Relaxed structures: Mg3ZrIr4

One point defect at a time was put into Mg3ZrIr4: Mg vacancy (site 1 of 3); Mg vacancy (site 3 of 3); Mg-on-Ir antisite. The perfect cell has 32 atoms. Its lattice was held, and the atoms relaxed.

Mg3ZrIr4 (P4/mmm), relaxed in PBEsol:
{"group": "P4/mmm", "cell": {"a": 4.414, "c": 6.279}, "sites": [["Ir", "4i", 0, 0.5, 0.2456], ["Mg", "1a", 0, 0, 0], ["Mg", "1b", 0, 0, 0.5], ["Mg", "1c", 0.5, 0.5, 0], ["Zr", "1d", 0.5, 0.5, 0.5]]}

A neutral Mg vacancy (site 1 of 3) in Mg3ZrIr4 (P4/mmm), 32-atom cell, relaxed in r2SCAN:
{"group": "I4/mmm", "cell": {"a": 8.872, "c": 12.582}, "sites": [["Ir", "16n", 0, 0.244, 0.1187], ["Ir", "16n", 0, 0.2483, 0.3779], ["Mg", "2b", 0, 0, 0.5], ["Mg", "4c", 0, 0.5, 0], ["Mg", "4d", 0, 0.5, 0.25], ["Mg", "4e", 0, 0, 0.2485], ["Mg", "8h", 0.2498, 0.2498, 0.5], ["Zr", "8f", 0.25, 0.25, 0.25]]}

A neutral Mg vacancy (site 1 of 3) in Mg3ZrIr4 (P4/mmm), 32-atom cell, relaxed in PBEsol:
{"group": "I4/mmm", "cell": {"a": 8.829, "c": 12.559}, "sites": [["Ir", "16n", 0, 0.2429, 0.1191], ["Ir", "16n", 0, 0.2485, 0.3775], ["Mg", "2b", 0, 0, 0.5], ["Mg", "4c", 0, 0.5, 0], ["Mg", "4d", 0, 0.5, 0.25], ["Mg", "4e", 0, 0, 0.2493], ["Mg", "8h", 0.2498, 0.2498, 0.5], ["Zr", "8f", 0.25, 0.25, 0.25]]}

A neutral Mg vacancy (site 3 of 3) in Mg3ZrIr4 (P4/mmm), 32-atom cell, relaxed in r2SCAN:
{"group": "I4/mmm", "cell": {"a": 8.872, "c": 12.582}, "sites": [["Ir", "16n", 0, 0.2476, 0.3811], ["Ir", "16n", 0, 0.2478, 0.123], ["Mg", "2a", 0, 0, 0], ["Mg", "4c", 0, 0.5, 0], ["Mg", "8f", 0.25, 0.25, 0.25], ["Mg", "8h", 0.2495, 0.2495, 0], ["Zr", "4d", 0, 0.5, 0.25], ["Zr", "4e", 0, 0, 0.2553]]}

A neutral Mg vacancy (site 3 of 3) in Mg3ZrIr4 (P4/mmm), 32-atom cell, relaxed in PBEsol:
{"group": "I4/mmm", "cell": {"a": 8.829, "c": 12.559}, "sites": [["Ir", "16n", 0, 0.2463, 0.381], ["Ir", "16n", 0, 0.2482, 0.1233], ["Mg", "2a", 0, 0, 0], ["Mg", "4c", 0, 0.5, 0], ["Mg", "8f", 0.25, 0.25, 0.25], ["Mg", "8h", 0.2495, 0.2495, 0], ["Zr", "4d", 0, 0.5, 0.25], ["Zr", "4e", 0, 0, 0.2547]]}

A neutral Mg-on-Ir antisite in Mg3ZrIr4 (P4/mmm), 32-atom cell, relaxed in r2SCAN (doubtful: the result may have an error that comes from the set-up or the analysis):
32
Lattice="0 8.8724 0 -8.8724 0 0 4.4362 4.4362 6.2909" pbc="T T T"
Mg -4.436 4.434 0.006
Mg -6.652 6.654 0.013
Mg -2.22 6.654 0.013
Mg -4.436 8.875 0.006
Mg 0 2.218 1.404
Ir -6.676 4.396 1.549
Ir -2.197 4.396 1.549
Ir -4.436 6.654 1.533
Ir -6.676 8.912 1.549
Ir -2.197 8.912 1.549
Ir -4.436 2.218 1.554
Ir 0 6.654 1.565
Mg -4.436 4.45 3.14
Zr -6.634 6.654 3.141
Zr -2.239 6.654 3.141
Mg -4.436 8.858 3.14
Mg 0 4.466 3.189
Mg 0 8.843 3.189
Zr -6.606 11.091 3.197
Zr -2.266 11.091 3.197
Ir 0 6.654 4.727
Ir -4.436 11.091 4.74
Ir 0 11.091 4.729
Ir -2.222 4.447 4.758
Ir 2.222 4.447 4.758
Ir -4.436 6.654 4.806
Ir -2.222 8.862 4.758
Ir 2.222 8.862 4.758
Mg -4.436 8.96 6.246
Mg -4.436 13.221 6.246
Mg -2.126 6.654 6.253
Mg 2.126 6.654 6.253

A neutral Mg-on-Ir antisite in Mg3ZrIr4 (P4/mmm), 32-atom cell, relaxed in PBEsol (doubtful: the result may have an error that comes from the set-up or the analysis):
32
Lattice="0 8.8289 0 -8.8289 0 0 4.4145 4.4145 6.2793" pbc="T T T"
Mg -4.414 4.413 0.005
Mg -6.618 6.622 0.013
Mg -2.211 6.622 0.013
Mg -4.414 8.831 0.005
Mg 0 2.207 1.415
Ir -6.64 4.378 1.55
Ir -2.189 4.378 1.55
Ir -4.414 6.622 1.538
Ir -6.64 8.866 1.55
Ir -2.189 8.866 1.55
Ir -4.414 2.207 1.555
Ir 0 6.622 1.565
Mg -4.414 4.429 3.135
Zr -6.603 6.622 3.136
Zr -2.226 6.622 3.136
Mg -4.414 8.815 3.135
Mg 0 4.442 3.18
Mg 0 8.802 3.18
Zr -6.572 11.036 3.191
Zr -2.257 11.036 3.191
Ir -2.211 4.424 4.744
Ir 2.211 4.424 4.744
Ir 0 6.622 4.713
Ir -2.211 8.819 4.744
Ir 2.211 8.819 4.744
Ir -4.414 11.036 4.728
Ir 0 11.036 4.716
Ir -4.414 6.622 4.786
Mg -2.121 6.622 6.243
Mg 2.121 6.622 6.243
Mg -4.414 8.912 6.237
Mg -4.414 13.161 6.237
